Relaxed point defects in CaSe (R-3m)

Each is one defect in a periodic cell, named by the atoms that it adds and removes. Nearby atoms may have rearranged, and its site needn't be the most stable one. Unless it was free, the lattice is the bulk crystal's, which may come from another functional.

One Se vacancy (Ca24Se23, charge +1, atomic moments summing to 0.2 μB), loosely relaxed in r2SCAN:
47
Lattice="2.0752 10.783 0 10.376 -3.5943 0 4.1504 2.3962 -10.603" pbc="T T T"
Se 12.465 2.38 -10.6
Se 16.593 9.579 -10.598
Ca 6.228 1.21 -8.882
Ca 10.381 1.19 -8.874
Ca 4.162 4.79 -8.881
Ca 8.302 4.793 -8.874
Ca 12.445 4.791 -8.888
Ca 6.224 8.399 -8.877
Ca 10.371 8.385 -8.889
Ca 14.519 8.383 -8.892
Se 8.314 -0.008 -7.096
Se 12.476 -0.008 -7.063
Se 6.214 3.588 -7.063
Se 10.376 3.587 -7.089
Se 4.149 7.204 -7.098
Se 8.294 7.192 -7.091
Se 12.434 7.178 -7.104
Se 6.226 10.805 -7.067
Ca 14.452 8.343 -5.358
Ca 6.297 1.159 -5.348
Ca 10.39 1.194 -5.307
Ca 8.299 4.792 -5.306
Ca 12.434 4.791 -5.309
Ca 4.155 4.88 -5.348
Ca 6.228 8.4 -5.309
Ca 10.366 8.373 -5.31
Se 10.415 -1.203 -3.521
Se 8.269 2.387 -3.519
Se 12.472 2.372 -3.517
Se 6.202 5.967 -3.518
Se 10.372 5.988 -3.522
Se 4.166 9.62 -3.521
Se 8.291 9.614 -3.521
Ca 2.017 1.162 -1.687
Ca 6.296 1.16 -1.689
Ca 10.386 1.194 -1.726
Ca 8.299 4.79 -1.73
Ca 12.44 4.795 -1.734
Ca 4.151 4.867 -1.686
Ca 6.23 8.397 -1.728
Ca 10.373 8.373 -1.733
Se 4.158 0.021 -0.026
Se 2.092 3.587 -0.024
Se 6.207 3.583 -0.032
Se 10.375 3.591 -0.01
Se 4.149 7.212 0.001
Se 8.298 7.189 -0.01

One Ca vacancy (Ca23Se24, charge -2), relaxed in r2SCAN:
47
Lattice="2.0752 10.783 0 10.376 -3.5943 0 4.1504 2.3962 -10.603" pbc="T T T"
Se 8.293 2.417 -10.571
Se 6.237 5.978 -10.572
Ca 6.207 1.215 -8.856
Ca 10.388 1.193 -8.886
Ca 4.154 4.776 -8.858
Ca 12.446 4.786 -8.907
Ca 6.223 8.407 -8.884
Ca 10.364 8.393 -8.906
Ca 14.514 8.384 -8.894
Ca 8.313 4.802 -8.601
Se 10.485 3.537 -7.16
Se 8.303 7.314 -7.159
Se 8.309 0.008 -7.089
Se 12.436 -0.014 -7.075
Se 6.138 3.548 -7.123
Se 4.158 7.197 -7.09
Se 12.45 7.191 -7.103
Se 6.202 10.783 -7.075
Ca 12.449 -2.394 -5.303
Ca 6.267 1.26 -5.293
Ca 10.334 1.271 -5.303
Ca 4.218 4.803 -5.293
Ca 12.378 4.786 -5.315
Ca 6.265 8.319 -5.303
Ca 10.33 8.329 -5.315
Se 10.394 -1.195 -3.533
Se 4.15 2.399 -3.504
Se 12.441 2.393 -3.518
Se 10.46 6.041 -3.485
Se 4.16 9.603 -3.532
Se 8.29 9.583 -3.518
Se 8.293 2.274 -3.448
Se 6.112 6.051 -3.447
Ca 8.287 4.787 -2.006
Ca 10.39 8.372 -1.751
Ca 2.085 1.205 -1.715
Ca 6.233 1.195 -1.7
Ca 10.376 1.183 -1.725
Ca 4.15 4.802 -1.699
Ca 12.443 4.813 -1.75
Ca 6.211 8.397 -1.723
Se 10.375 -3.592 -0.002
Se 8.319 -0.032 -0.004
Se 6.224 3.597 -0.002
Se 10.36 3.61 -0.034
Se 4.13 7.225 -0.002
Se 8.303 7.171 -0.035

Se in place of one Ca atom (Ca23Se25, charge -2), relaxed in r2SCAN:
48
Lattice="2.0752 10.783 0 10.376 -3.5943 0 4.1504 2.3962 -10.603" pbc="T T T"
Se 8.328 2.484 -10.541
Se 6.169 5.914 -10.537
Ca 10.455 8.386 -8.997
Ca 6.238 1.135 -8.914
Ca 10.431 1.183 -8.876
Ca 4.126 4.717 -8.858
Ca 12.469 4.765 -8.919
Ca 6.219 8.404 -8.918
Ca 14.546 8.363 -8.918
Ca 8.328 4.788 -8.605
Se 6.111 3.421 -7.26
Se 8.383 7.377 -7.337
Se 10.503 3.529 -7.152
Se 8.352 -0.026 -7.122
Se 12.467 -0.038 -7.074
Se 4.183 7.172 -7.102
Se 12.493 7.165 -7.13
Se 6.231 10.748 -7.101
Ca 10.356 8.274 -5.367
Ca 6.31 1.231 -5.338
Ca 10.373 1.239 -5.313
Ca 4.358 4.791 -5.291
Ca 12.432 4.754 -5.326
Ca 6.318 8.298 -5.334
Ca 4.187 11.966 -5.327
Se 7.151 5.607 -4.812
Se 10.425 -1.219 -3.56
Se 8.327 2.217 -3.46
Se 12.464 2.341 -3.527
Se 4.199 2.374 -3.514
Se 10.576 6.037 -3.481
Se 4.218 9.61 -3.549
Se 8.333 9.551 -3.545
Se 5.832 6.194 -2.964
Ca 8.318 4.792 -2.104
Ca 12.496 4.766 -1.771
Ca 10.445 8.358 -1.774
Ca 2.072 1.174 -1.739
Ca 6.286 1.189 -1.717
Ca 10.38 1.16 -1.741
Ca 4.006 4.6 -1.59
Ca 6.299 8.611 -1.637
Se 10.373 3.594 -0.072
Se 4.176 7.173 -0.074
Se 8.367 7.195 -0.066
Se 8.335 -0.053 -0.015
Se 6.257 3.554 -0.024
Se 2.101 10.738 -0.033

Se in place of one Ca atom (Ca23Se25, charge -1, atomic moments summing to 0.6 μB), relaxed in r2SCAN:
48
Lattice="2.0752 10.783 0 10.376 -3.5943 0 4.1504 2.3962 -10.603" pbc="T T T"
Se 8.322 2.434 -10.563
Se 6.269 13.151 -10.597
Se 6.209 5.933 -10.545
Ca 10.473 8.383 -8.958
Ca 6.261 1.135 -8.899
Ca 10.427 1.181 -8.876
Ca 4.125 4.762 -8.876
Ca 12.459 4.767 -8.909
Ca 6.211 8.4 -8.912
Ca 14.55 8.37 -8.901
Ca 8.373 4.767 -8.692
Se 6.138 3.495 -7.179
Se 10.484 3.528 -7.156
Se 8.36 7.323 -7.243
Se 8.332 -0.029 -7.107
Se 12.464 -0.03 -7.074
Se 4.152 7.198 -7.11
Se 12.487 7.174 -7.112
Se 6.244 10.775 -7.097
Ca 6.296 1.21 -5.301
Ca 10.354 1.253 -5.308
Ca 4.193 4.81 -5.315
Ca 12.386 4.776 -5.319
Ca 10.397 8.316 -5.317
Ca 6.233 8.366 -5.344
Ca 4.175 11.971 -5.312
Se 7.158 5.559 -5.205
Se 10.428 -1.209 -3.543
Se 8.315 2.252 -3.458
Se 4.185 2.388 -3.519
Se 12.475 2.368 -3.514
Se 10.51 6.035 -3.468
Se 8.31 9.538 -3.544
Se 4.205 9.58 -3.533
Se 6.075 6.041 -3.124
Ca 8.401 4.727 -1.954
Ca 12.493 4.789 -1.756
Ca 10.439 8.361 -1.754
Ca 2.085 1.181 -1.73
Ca 6.272 1.185 -1.715
Ca 10.381 1.155 -1.735
Ca 6.282 8.524 -1.666
Ca 4.05 4.657 -1.626
Se 8.329 -0.045 -0.014
Se 6.25 3.571 -0.01
Se 10.394 3.587 -0.043
Se 4.187 7.159 -0.045
Se 8.359 7.178 -0.048

Se in place of one Ca atom (Ca23Se25, charge -3, atomic moments summing to 0.6 μB), loosely relaxed in r2SCAN:
48
Lattice="2.0752 10.783 0 10.376 -3.5943 0 4.1504 2.3962 -10.603" pbc="T T T"
Se 8.273 2.395 -10.555
Se 12.471 2.387 -10.593
Se 6.186 5.947 -10.566
Se 10.361 5.964 -10.6
Se 8.305 9.6 -10.584
Se 4.169 2.394 -10.541
Ca 6.085 8.438 -8.962
Ca 10.415 8.388 -8.972
Ca 10.37 1.084 -8.946
Ca 12.46 4.786 -8.936
Ca 14.508 8.357 -8.918
Ca 6.205 1.196 -8.828
Ca 4.147 4.766 -8.826
Ca 8.36 4.827 -8.384
Se 8.206 7.545 -7.449
Se 10.594 3.333 -7.327
Se 12.419 -0.081 -7.084
Se 8.29 -0.033 -7.093
Se 6.106 3.523 -7.077
Se 4.121 7.184 -7.075
Se 12.426 7.163 -7.132
Se 6.164 10.764 -7.075
Ca 6.228 1.203 -5.285
Ca 10.3 1.208 -5.335
Ca 4.139 4.788 -5.277
Ca 12.082 4.798 -5.317
Ca 6.305 8.201 -5.323
Ca 10.233 8.177 -5.323
Ca 14.49 8.327 -5.307
Se 9.051 5.586 -5.163
Se 4.184 9.573 -3.555
Se 10.393 -1.2 -3.549
Se 4.115 2.369 -3.5
Se 12.373 2.381 -3.527
Se 8.279 9.542 -3.507
Se 8.254 2.176 -3.45
Se 5.915 6.052 -3.373
Se 10.824 6.194 -3.118
Ca 8.337 4.851 -2.338
Ca 2.057 1.166 -1.713
Ca 6.194 1.193 -1.676
Ca 10.363 1.167 -1.744
Ca 2.223 8.325 -1.678
Ca 6.188 8.405 -1.728
Ca 10.415 8.492 -1.676
Ca 4.103 4.734 -1.637
Se 10.324 3.623 -0.107
Se 8.318 7.143 -0.109

Ca in place of one Se atom (Ca25Se23, charge +2), loosely relaxed in r2SCAN:
48
Lattice="2.0752 10.783 0 10.376 -3.5943 0 4.1504 2.3962 -10.603" pbc="T T T"
Se 12.528 2.39 -10.58
Se 14.53 6.024 -10.558
Se 6.22 6.053 -10.555
Se 8.27 9.596 -10.591
Se 12.448 9.611 -10.599
Se 16.553 9.566 -10.53
Ca 6.251 1.23 -8.922
Ca 10.386 1.244 -8.927
Ca 8.325 4.82 -8.915
Ca 12.461 4.785 -8.868
Ca 10.353 8.395 -8.915
Ca 14.499 8.399 -8.857
Ca 4.168 4.817 -8.832
Ca 6.209 8.436 -8.833
Se 8.403 -0.017 -7.17
Se 12.446 0.044 -7.105
Se 6.277 3.633 -7.125
Se 10.358 3.607 -7.11
Se 12.348 7.15 -7.141
Se 4.133 7.176 -7.056
Se 8.279 7.223 -7.103
Se 6.218 10.906 -6.786
Ca 6.674 1.345 -5.474
Ca 14.071 8.524 -5.458
Ca 10.467 1.277 -5.305
Ca 4.166 4.715 -5.277
Ca 12.41 4.77 -5.317
Ca 8.341 4.857 -5.31
Ca 6.19 8.234 -5.333
Ca 10.305 8.38 -5.33
Ca 4.139 0.579 -3.811
Se 10.274 -1.124 -3.495
Se 12.512 2.407 -3.504
Se 8.398 2.472 -3.5
Se 6.219 5.96 -3.502
Se 10.395 6.035 -3.516
Se 8.323 9.637 -3.511
Se 4.084 9.655 -3.506
Ca 10.437 1.262 -1.704
Ca 4.152 4.745 -1.722
Ca 8.331 4.843 -1.713
Ca 12.415 4.788 -1.697
Ca 6.204 8.31 -1.679
Ca 10.361 8.377 -1.692
Ca 1.818 1.312 -1.57
Ca 6.488 1.299 -1.605
Se 4.153 0.079 -0.197
Se 6.257 3.631 0

Ca in place of one Se atom (Ca25Se23, charge +4), loosely relaxed in r2SCAN:
48
Lattice="2.0752 10.783 0 10.376 -3.5943 0 4.1504 2.3962 -10.603" pbc="T T T"
Se 14.515 6.012 -10.568
Se 12.616 2.324 -10.541
Se 16.495 9.513 -10.451
Se 8.254 9.701 -10.544
Ca 10.46 1.211 -8.902
Ca 6.265 1.277 -8.893
Ca 8.332 4.827 -8.926
Ca 12.44 4.777 -8.898
Ca 6.201 8.401 -8.88
Ca 10.336 8.379 -8.939
Ca 14.428 8.381 -8.851
Ca 4.212 4.796 -8.811
Se 8.447 -0.042 -7.227
Se 12.293 7.11 -7.185
Se 6.275 3.623 -7.078
Se 10.349 3.579 -7.134
Se 8.26 7.233 -7.12
Se 4.142 7.274 -7.104
Se 12.495 0.016 -7.033
Se 6.231 11.044 -6.561
Ca 6.747 1.236 -5.52
Ca 14.01 8.403 -5.5
Ca 4.172 4.993 -5.403
Ca 10.308 8.354 -5.363
Ca 10.475 1.252 -5.314
Ca 8.336 4.847 -5.329
Ca 12.365 4.769 -5.338
Ca 6.217 8.275 -5.343
Ca 4.142 0.512 -3.621
Se 10.355 -1.136 -3.498
Se 12.529 2.379 -3.511
Se 8.321 2.455 -3.509
Se 6.184 5.946 -3.512
Se 10.38 6.033 -3.529
Se 4.068 9.672 -3.501
Se 8.36 9.655 -3.508
Ca 10.455 1.256 -1.713
Ca 8.321 4.836 -1.726
Ca 12.368 4.794 -1.697
Ca 6.213 8.3 -1.677
Ca 10.358 8.335 -1.69
Ca 4.153 5.006 -1.596
Ca 1.645 1.215 -1.499
Ca 6.66 1.198 -1.53
Se 4.151 0.192 -0.414
Se 6.215 3.609 -0.083
Se 2.109 3.629 -0.023
Se 8.282 7.217 -0.007

Ca in place of one Se atom (Ca25Se23, charge -2), relaxed in r2SCAN:
48
Lattice="2.0752 10.783 0 10.376 -3.5943 0 4.1504 2.3962 -10.603" pbc="T T T"
Se 8.407 2.417 -10.562
Se 10.381 5.996 -10.56
Se 6.326 6.098 -10.557
Se 12.344 9.566 -10.557
Se 12.408 2.453 -10.52
Se 14.44 5.891 -10.542
Se 8.328 9.536 -10.546
Ca 4.171 4.69 -9.051
Ca 6.152 1.242 -9.023
Ca 14.565 8.41 -8.976
Ca 10.387 1.178 -8.847
Ca 8.341 4.806 -8.837
Ca 12.418 4.782 -8.818
Ca 6.22 8.416 -8.842
Ca 10.349 8.376 -8.835
Se 8.276 -0.004 -7.08
Se 12.479 -0.021 -7.073
Se 6.238 3.598 -7.12
Se 4.137 7.166 -7.084
Se 6.225 10.824 -7.075
Se 10.368 3.584 -7.012
Se 8.289 7.192 -7.01
Se 12.452 7.196 -7.046
Ca 4.193 4.808 -5.356
Ca 10.366 1.149 -5.297
Ca 2.085 1.207 -5.313
Ca 6.256 1.227 -5.346
Ca 8.298 4.793 -5.265
Ca 12.444 4.762 -5.267
Ca 6.183 8.414 -5.294
Ca 10.359 8.387 -5.274
Se 4.258 2.457 -3.561
Se 10.347 -1.261 -3.475
Se 12.464 2.27 -3.545
Se 8.354 2.395 -3.497
Se 6.248 6.028 -3.511
Se 4.098 9.621 -3.465
Se 8.19 9.672 -3.548
Se 10.39 5.991 -3.406
Ca 12.446 7.186 -1.795
Ca 6.294 1.266 -1.686
Ca 4.251 4.831 -1.698
Ca 8.279 4.797 -1.658
Ca 10.357 1.063 -1.639
Ca 2.495 1.451 -1.64
Ca 12.402 4.298 -1.615
Ca 6.144 8.41 -1.646
Ca 9.963 8.637 -1.634

Ca in place of one Se atom (Ca25Se23, charge -4), relaxed in r2SCAN:
48
Lattice="2.0752 10.783 0 10.376 -3.5943 0 4.1504 2.3962 -10.603" pbc="T T T"
Ca 4.144 2.408 -10.572
Se 8.358 2.401 -10.596
Se 6.267 6.03 -10.597
Ca 10.434 1.164 -8.929
Ca 8.307 4.784 -8.924
Ca 12.418 4.774 -8.923
Ca 10.354 8.355 -8.928
Ca 6.239 8.452 -8.936
Ca 6.414 1.081 -8.824
Ca 4.159 5.005 -8.81
Ca 14.35 8.276 -8.827
Se 8.357 -0.041 -7.052
Se 12.478 -0.018 -7.064
Se 6.228 3.594 -7.111
Se 10.365 3.575 -7.075
Se 8.274 7.187 -7.077
Se 12.398 7.162 -7.052
Se 6.239 10.822 -7.077
Se 4.142 7.253 -7.049
Ca 6.239 1.211 -5.302
Ca 10.399 1.175 -5.306
Ca 4.173 4.789 -5.3
Ca 8.301 4.789 -5.307
Ca 12.428 4.789 -5.308
Ca 6.211 8.406 -5.302
Ca 10.364 8.366 -5.313
Ca 4.154 11.977 -5.305
Se 12.466 2.34 -3.557
Se 4.204 2.413 -3.557
Se 4.131 9.595 -3.556
Se 8.254 9.619 -3.561
Se 10.365 -1.24 -3.543
Se 8.327 2.39 -3.539
Se 6.238 5.998 -3.538
Se 10.372 5.982 -3.509
Ca 2.241 1.284 -1.782
Ca 12.452 4.606 -1.785
Ca 10.201 8.486 -1.798
Ca 10.371 1.131 -1.684
Ca 6.252 1.22 -1.684
Ca 4.181 4.802 -1.689
Ca 8.3 4.793 -1.692
Ca 6.173 8.413 -1.688
Se 8.303 -0.003 -0.005
Se 10.335 3.544 -0.017
Se 6.228 3.591 -0.007
Se 4.161 7.176 -0.009
Se 8.25 7.177 -0.018

Ca in place of one Se atom (Ca25Se23, charge +3, atomic moments summing to 0.2 μB), loosely relaxed in r2SCAN:
48
Lattice="2.0752 10.783 0 10.376 -3.5943 0 4.1504 2.3962 -10.603" pbc="T T T"
Se 12.565 2.366 -10.564
Se 6.236 6.045 -10.581
Se 14.526 6.018 -10.56
Se 8.263 9.636 -10.573
Se 16.529 9.545 -10.497
Ca 10.412 1.236 -8.924
Ca 6.26 1.251 -8.916
Ca 8.327 4.825 -8.916
Ca 12.454 4.787 -8.88
Ca 10.352 8.39 -8.921
Ca 14.47 8.392 -8.855
Ca 4.183 4.809 -8.826
Ca 6.204 8.429 -8.842
Se 8.418 -0.019 -7.197
Se 12.333 7.137 -7.156
Se 12.463 0.031 -7.075
Se 6.27 3.629 -7.105
Se 10.358 3.598 -7.125
Se 4.136 7.212 -7.073
Se 8.275 7.228 -7.111
Se 6.221 10.956 -6.688
Ca 6.688 1.291 -5.502
Ca 14.059 8.468 -5.479
Ca 10.462 1.267 -5.316
Ca 4.159 4.847 -5.337
Ca 12.39 4.772 -5.325
Ca 8.341 4.851 -5.326
Ca 6.206 8.246 -5.339
Ca 10.319 8.369 -5.346
Ca 4.142 0.523 -3.699
Se 10.316 -1.127 -3.499
Se 12.511 2.395 -3.509
Se 8.359 2.464 -3.509
Se 6.205 5.947 -3.507
Se 10.384 6.033 -3.523
Se 8.351 9.646 -3.511
Se 4.071 9.662 -3.502
Ca 10.442 1.262 -1.708
Ca 8.333 4.841 -1.715
Ca 12.39 4.791 -1.698
Ca 4.147 4.866 -1.665
Ca 6.21 8.291 -1.676
Ca 10.365 8.359 -1.692
Ca 6.573 1.26 -1.566
Ca 1.735 1.274 -1.532
Se 4.154 0.126 -0.301
Se 6.237 3.625 -0.035
Se 8.293 7.217 0

Ca in place of one Se atom (Ca25Se23, charge +1, atomic moments summing to 0.4 μB), relaxed in r2SCAN:
48
Lattice="2.0752 10.783 0 10.376 -3.5943 0 4.1504 2.3962 -10.603" pbc="T T T"
Se 12.523 2.395 -10.579
Se 10.418 6.03 -10.596
Se 8.272 9.592 -10.583
Se 12.446 9.605 -10.586
Se 14.533 6.031 -10.55
Se 6.218 6.057 -10.55
Se 16.547 9.563 -10.535
Ca 6.249 1.23 -8.91
Ca 10.374 1.256 -8.94
Ca 8.324 4.812 -8.932
Ca 12.461 4.783 -8.878
Ca 10.354 8.398 -8.912
Ca 4.167 4.814 -8.847
Ca 6.21 8.442 -8.833
Ca 14.505 8.398 -8.838
Se 8.406 -0.014 -7.172
Se 12.441 0.051 -7.119
Se 6.285 3.638 -7.131
Se 10.363 3.614 -7.117
Se 12.346 7.146 -7.137
Se 4.134 7.171 -7.066
Se 8.278 7.215 -7.11
Se 6.215 10.895 -6.819
Ca 6.689 1.359 -5.414
Ca 14.064 8.54 -5.401
Ca 10.468 1.273 -5.308
Ca 4.17 4.678 -5.267
Ca 12.425 4.768 -5.312
Ca 8.346 4.857 -5.308
Ca 6.188 8.238 -5.323
Ca 10.3 8.391 -5.328
Ca 4.137 0.598 -3.813
Se 10.179 -1.095 -3.497
Se 12.523 2.396 -3.501
Se 8.49 2.51 -3.5
Se 6.225 5.949 -3.498
Se 10.404 6.036 -3.511
Se 4.085 9.616 -3.504
Se 8.301 9.585 -3.508
Ca 6.497 1.311 -1.666
Ca 10.431 1.26 -1.693
Ca 4.155 4.719 -1.724
Ca 8.337 4.842 -1.708
Ca 12.429 4.786 -1.696
Ca 6.198 8.313 -1.679
Ca 10.344 8.386 -1.686
Ca 1.796 1.332 -1.627
Se 4.146 0.081 -0.195

Ca in place of one Se atom (Ca25Se23, charge -1, atomic moments summing to 0.3 μB), relaxed in r2SCAN:
48
Lattice="2.0752 10.783 0 10.376 -3.5943 0 4.1504 2.3962 -10.603" pbc="T T T"
Se 8.426 2.436 -10.56
Se 10.396 6.001 -10.559
Se 6.327 6.085 -10.557
Se 12.397 2.449 -10.525
Se 14.454 5.868 -10.544
Se 8.317 9.519 -10.533
Se 12.31 9.591 -10.548
Ca 6.155 1.258 -9.026
Ca 4.171 4.69 -9.035
Ca 14.579 8.42 -9.012
Ca 10.367 1.196 -8.816
Ca 8.348 4.816 -8.814
Ca 12.432 4.782 -8.813
Ca 6.212 8.39 -8.818
Ca 10.355 8.371 -8.818
Se 8.288 -0.007 -7.067
Se 12.456 -0.023 -7.091
Se 6.255 3.608 -7.112
Se 4.141 7.179 -7.066
Se 6.219 10.807 -7.094
Se 10.375 3.589 -7.001
Se 8.292 7.191 -7.002
Se 12.449 7.193 -7.046
Ca 6.256 1.229 -5.365
Ca 4.185 4.806 -5.376
Ca 10.365 1.146 -5.289
Ca 8.303 4.789 -5.254
Ca 12.453 4.772 -5.257
Ca 6.182 8.401 -5.293
Ca 10.367 8.401 -5.262
Ca 4.158 11.981 -5.319
Se 12.468 2.25 -3.557
Se 4.26 2.458 -3.572
Se 8.186 9.669 -3.557
Se 10.357 -1.247 -3.463
Se 8.338 2.395 -3.492
Se 6.242 6.025 -3.497
Se 4.103 9.606 -3.467
Se 10.391 5.997 -3.435
Ca 12.446 7.185 -1.82
Ca 6.289 1.26 -1.709
Ca 4.239 4.82 -1.712
Ca 8.326 4.816 -1.652
Ca 10.36 1.078 -1.646
Ca 2.492 1.444 -1.626
Ca 12.4 4.301 -1.641
Ca 6.116 8.435 -1.65
Ca 9.935 8.603 -1.637

Se in place of one Ca atom (Ca47Se49, charge +2), relaxed in r2SCAN:
96
Lattice="8.3008 -4.7925 -10.603 0 9.5849 -10.603 8.3008 4.7925 10.603" pbc="T T T"
Se 8.301 2.389 -17.684
Se 6.219 5.996 -17.684
Se 10.383 5.996 -17.684
Ca 6.235 3.601 -15.902
Ca 10.367 3.601 -15.901
Ca 8.301 7.179 -15.901
Se 8.301 4.792 -14.104
Ca 8.3 -0.004 -12.326
Ca 6.228 3.596 -12.318
Ca 10.373 3.596 -12.318
Ca 4.147 7.191 -12.326
Ca 8.301 7.185 -12.318
Ca 12.454 7.192 -12.327
Se 6.231 -1.207 -10.603
Se 4.15 2.396 -10.603
Se 8.3 2.399 -10.579
Se 2.07 6 -10.604
Se 6.229 5.989 -10.578
Se 10.373 5.989 -10.579
Ca 8.301 -2.412 -8.871
Ca 6.247 1.157 -8.893
Ca 10.354 1.157 -8.892
Ca 4.124 4.833 -8.895
Ca 8.301 4.791 -8.889
Ca 12.478 4.834 -8.895
Ca 2.061 8.395 -8.872
Ca 6.176 8.39 -8.895
Ca 10.426 8.39 -8.895
Ca 14.541 8.395 -8.872
Se 4.158 0.021 -7.103
Se 8.301 0.006 -7.084
Se 12.445 0.02 -7.103
Se 2.097 3.59 -7.103
Se 14.507 3.591 -7.103
Se 4.154 7.188 -7.085
Se 12.449 7.189 -7.086
Se 6.24 10.767 -7.103
Se 10.362 10.767 -7.103
Se 6.346 3.67 -6.93
Se 10.258 3.668 -6.938
Se 8.3 7.043 -6.932
Ca 4.151 -2.395 -5.302
Ca 6.201 1.157 -5.301
Ca 10.401 1.157 -5.301
Ca 0 4.793 -5.302
Ca 4.097 4.792 -5.302
Se 8.299 4.798 -5.301
Ca 12.504 4.792 -5.303
Ca 6.199 8.431 -5.302
Ca 10.402 8.43 -5.302
Se 8.301 2.539 -3.666
Se 6.348 5.916 -3.672
Se 10.254 5.916 -3.675
Se 6.239 -1.183 -3.5
Se 10.362 -1.182 -3.5
Se 4.153 2.397 -3.518
Se 12.448 2.397 -3.518
Se 2.096 5.995 -3.501
Se 14.504 5.995 -3.501
Se 4.157 9.566 -3.5
Se 8.301 9.58 -3.52
Se 12.444 9.565 -3.5
Ca 2.06 1.19 -1.732
Ca 6.178 1.196 -1.71
Ca 10.423 1.196 -1.71
Ca 14.54 1.191 -1.732
Ca 4.122 4.749 -1.708
Ca 8.302 4.791 -1.713
Ca 12.478 4.751 -1.708
Ca 6.249 8.431 -1.71
Ca 10.355 8.429 -1.71
Ca 8.301 11.998 -1.732
Se 0 0 0
Se 4.139 0.001 0
Se 8.301 -0.001 0.001
Se 12.462 0.001 -0.001
Se 2.069 3.586 0
Se 6.228 3.596 -0.025
Se 10.374 3.596 -0.025
Se 4.151 7.188 -0.001
Se 8.301 7.185 -0.026
Se 6.231 10.792 0
Ca 4.147 2.394 1.723
Ca 8.301 2.4 1.715
Ca 12.455 2.394 1.723
Ca 6.229 5.989 1.715
Ca 10.373 5.989 1.715
Ca 8.301 9.589 1.722
Se 8.301 4.793 3.5
Ca 4.15 2.397 5.301
Ca 8.301 2.407 5.298
Ca 6.234 5.985 5.298
Ca 10.367 5.985 5.298
Se 6.218 3.59 7.08
Se 10.383 3.589 7.08
Se 8.3 7.196 7.08

One Se vacancy (Ca48Se47, charge +2), relaxed in r2SCAN:
95
Lattice="8.3008 -4.7925 -10.603 0 9.5849 -10.603 8.3008 4.7925 10.603" pbc="T T T"
Se 8.309 2.454 -17.638
Se 6.273 5.979 -17.639
Se 10.346 5.98 -17.638
Ca 8.31 0.003 -12.327
Ca 4.153 7.204 -12.327
Ca 12.466 7.204 -12.327
Ca 6.046 3.497 -12.205
Ca 10.573 3.497 -12.205
Ca 8.309 7.416 -12.206
Se 8.31 2.447 -10.675
Se 6.268 5.983 -10.674
Se 10.351 5.983 -10.674
Se 6.227 -1.182 -10.607
Se 2.085 5.994 -10.606
Ca 8.309 -2.389 -8.921
Ca 6.218 1.209 -8.886
Ca 10.402 1.209 -8.886
Ca 4.151 4.789 -8.887
Ca 8.309 4.804 -8.891
Ca 12.468 4.788 -8.887
Ca 2.08 8.401 -8.922
Ca 6.243 8.414 -8.887
Ca 10.375 8.414 -8.887
Ca 14.537 8.4 -8.922
Se 4.171 0.01 -7.078
Se 12.451 0.01 -7.078
Se 8.31 0.08 -7.146
Se 2.088 3.618 -7.077
Se 6.24 3.609 -7.11
Se 10.381 3.608 -7.111
Se 14.533 3.617 -7.078
Se 4.218 7.167 -7.146
Se 8.309 7.197 -7.11
Se 12.399 7.165 -7.146
Se 6.228 10.789 -7.078
Se 10.393 10.789 -7.078
Ca 8.309 -2.154 -5.438
Ca 2.284 8.281 -5.438
Ca 14.332 8.28 -5.439
Ca 4.156 -2.379 -5.303
Ca 2.085 1.211 -5.291
Ca 6.225 1.244 -5.309
Ca 10.396 1.242 -5.31
Ca 0.011 4.8 -5.303
Ca 4.184 4.779 -5.31
Ca 8.311 4.807 -5.309
Ca 12.437 4.777 -5.311
Ca 6.268 8.395 -5.311
Ca 10.35 8.395 -5.311
Se 6.286 -1.242 -3.517
Se 10.332 -1.243 -3.517
Se 4.16 2.408 -3.514
Se 8.31 2.401 -3.521
Se 12.46 2.407 -3.515
Se 6.229 6.006 -3.522
Se 10.391 6.006 -3.522
Se 2.062 6.073 -3.517
Se 14.557 6.072 -3.517
Se 4.084 9.58 -3.518
Se 8.309 9.598 -3.515
Se 12.534 9.581 -3.518
Ca 2.083 1.209 -1.726
Ca 6.227 1.243 -1.722
Ca 10.391 1.242 -1.723
Ca 14.536 1.208 -1.727
Ca 4.185 4.781 -1.722
Ca 8.309 4.804 -1.722
Ca 12.434 4.781 -1.723
Ca 6.266 8.388 -1.722
Ca 10.352 8.388 -1.723
Ca 8.309 11.995 -1.727
Se 0.008 0.011 -0.005
Se 4.167 0.014 -0.003
Se 12.451 0.014 -0.004
Se 8.309 0.089 0.037
Se 2.091 3.611 -0.003
Se 6.237 3.607 0.013
Se 10.382 3.607 0.012
Se 4.226 7.161 0.037
Se 8.309 7.197 0.012
Se 12.393 7.161 0.037
Se 6.232 10.786 -0.004
Ca 4.16 2.408 1.736
Ca 12.458 2.408 1.735
Ca 8.309 9.595 1.735
Ca 8.31 2.442 1.758
Ca 6.264 5.985 1.758
Ca 10.356 5.985 1.759
Se 8.311 4.806 3.545
Ca 4.165 2.413 5.299
Ca 8.311 2.413 5.311
Ca 6.238 6.003 5.311
Se 6.222 3.599 7.093
Se 10.397 3.6 7.093
Se 8.31 7.214 7.093
